Relaxed structures from a DFT study of these cases:
- Si in place of one W atom in the top plane of the W(110) surface
- Si in place of one W atom 2.2 Å below the W(110) surface
- Si in place of one W atom 4.4 Å below the W(110) surface

They can include metastable forms, forms that only their symmetry keeps from distorting, and reference structures, such as a clean host or a free molecule. Many lattices were held, and may come from another functional. Learned potentials proposed many of the starting structures, and made any amorphous part.

A slab (1 Si and 47 W atoms), relaxed in rev-vdW-DF2 with the first 16 atoms held:
48
Lattice="7.7703 0 0 -2.5901 7.3259 0 0 0 24.7" pbc="T T F"
W 0 0 5.5
W 2.59 0.916 5.5
W 5.18 1.831 5.5
W 0 2.747 5.5
W 2.59 3.663 5.5
W 5.18 4.579 5.5
W 0 5.494 5.5
W 2.59 6.41 5.5
W 3.885 0 7.743
W 6.475 0.916 7.743
W 1.295 1.831 7.743
W 3.885 2.747 7.743
W -1.295 3.663 7.743
W 1.295 4.579 7.743
W 3.885 5.494 7.743
W -1.295 6.41 7.743
W 7.769 0.001 9.991
W 2.59 0.915 9.986
W 5.178 1.833 9.986
W 0 2.747 9.994
W 2.593 3.661 9.986
W 5.18 4.579 9.986
W 0.001 5.494 9.991
W 2.59 6.41 9.994
W 3.888 0.002 12.225
W 6.476 0.915 12.23
W 1.296 1.835 12.225
W 3.885 2.747 12.238
W 6.474 3.659 12.225
W 1.294 4.579 12.23
W 3.882 5.492 12.225
W -1.295 6.41 12.217
W 7.766 0.003 14.464
W 2.574 0.893 14.48
W 5.187 1.827 14.485
W 0 2.747 14.49
W 2.584 3.668 14.485
W 5.197 4.602 14.48
W 0.005 5.491 14.464
W 2.59 6.41 14.49
W 3.869 0.024 16.626
W 1.323 1.824 16.626
W 3.885 2.747 16.629
W 6.447 3.67 16.626
W 3.901 5.471 16.626
W 6.488 0.907 16.653
W 1.282 4.588 16.653
Si -1.295 6.41 16.733

A slab (1 Si and 47 W atoms), relaxed in rev-vdW-DF2 with the first 16 atoms held:
48
Lattice="7.7703 0 0 -2.5901 7.3259 0 0 0 24.7" pbc="T T F"
W 0 0 5.5
W 2.59 0.916 5.5
W 5.18 1.831 5.5
W 0 2.747 5.5
W 2.59 3.663 5.5
W 5.18 4.579 5.5
W 0 5.494 5.5
W 2.59 6.41 5.5
W 3.885 0 7.743
W 6.475 0.916 7.743
W 1.295 1.831 7.743
W 3.885 2.747 7.743
W -1.295 3.663 7.743
W 1.295 4.579 7.743
W 3.885 5.494 7.743
W -1.295 6.41 7.743
W 0 0.002 9.985
W 2.59 0.916 9.999
W 5.181 1.829 9.985
W -0.003 2.75 9.992
W 2.588 3.663 9.985
W 5.18 4.579 9.987
W 0.002 5.495 9.985
W 2.594 6.408 9.992
W 3.882 0.002 12.21
W 6.475 0.916 12.221
W 1.298 1.829 12.21
W 3.89 2.754 12.235
W -1.296 3.663 12.221
W 1.295 4.579 12.221
W 3.886 5.494 12.221
W -1.3 6.403 12.235
W 0.007 0.015 14.463
W 2.59 0.916 14.467
W 5.173 1.817 14.463
W -0.004 2.75 14.463
W 2.578 3.651 14.463
Si 5.18 4.579 14.462
W 0.012 5.506 14.463
W 2.594 6.407 14.463
W 6.475 0.916 16.619
W 3.887 2.75 16.572
W -1.268 3.644 16.604
W 1.295 4.579 16.619
W 3.858 5.514 16.604
W -1.297 6.408 16.572
W 3.865 0.014 16.674
W 1.315 1.817 16.674

A slab (1 Si and 47 W atoms), relaxed in rev-vdW-DF2 with the first 16 atoms held:
48
Lattice="7.7703 0 0 -2.5901 7.3259 0 0 0 24.7" pbc="T T F"
W 0 0 5.5
W 2.59 0.916 5.5
W 5.18 1.831 5.5
W 0 2.747 5.5
W 2.59 3.663 5.5
W 5.18 4.579 5.5
W 0 5.494 5.5
W 2.59 6.41 5.5
W 3.885 0 7.743
W 6.475 0.916 7.743
W 1.295 1.831 7.743
W 3.885 2.747 7.743
W -1.295 3.663 7.743
W 1.295 4.579 7.743
W 3.885 5.494 7.743
W -1.295 6.41 7.743
W 7.762 0.006 9.975
W 2.58 0.901 9.998
W 5.176 1.834 9.974
W 0 2.747 9.992
W 2.594 3.66 9.974
W 5.19 4.593 9.998
W 0.009 5.488 9.975
W 2.59 6.41 9.992
W 3.883 0.005 12.209
W 6.474 0.917 12.215
W 1.3 1.831 12.209
W 3.885 2.747 12.211
W 6.47 3.663 12.209
W 1.297 4.577 12.215
W 3.887 5.489 12.209
Si -1.295 6.41 12.154
W 2.582 0.903 14.442
W 0 2.747 14.45
W 5.189 4.591 14.442
W 2.59 6.41 14.45
W 7.766 0.003 14.451
W 5.175 1.835 14.458
W 2.595 3.659 14.458
W 0.004 5.492 14.451
W 6.487 0.907 16.614
W 1.287 1.829 16.615
W 3.885 2.747 16.594
W -1.287 3.665 16.615
W 1.283 4.587 16.614
W 3.884 5.502 16.615
W -1.295 6.41 16.623
W 1.296 7.317 16.615
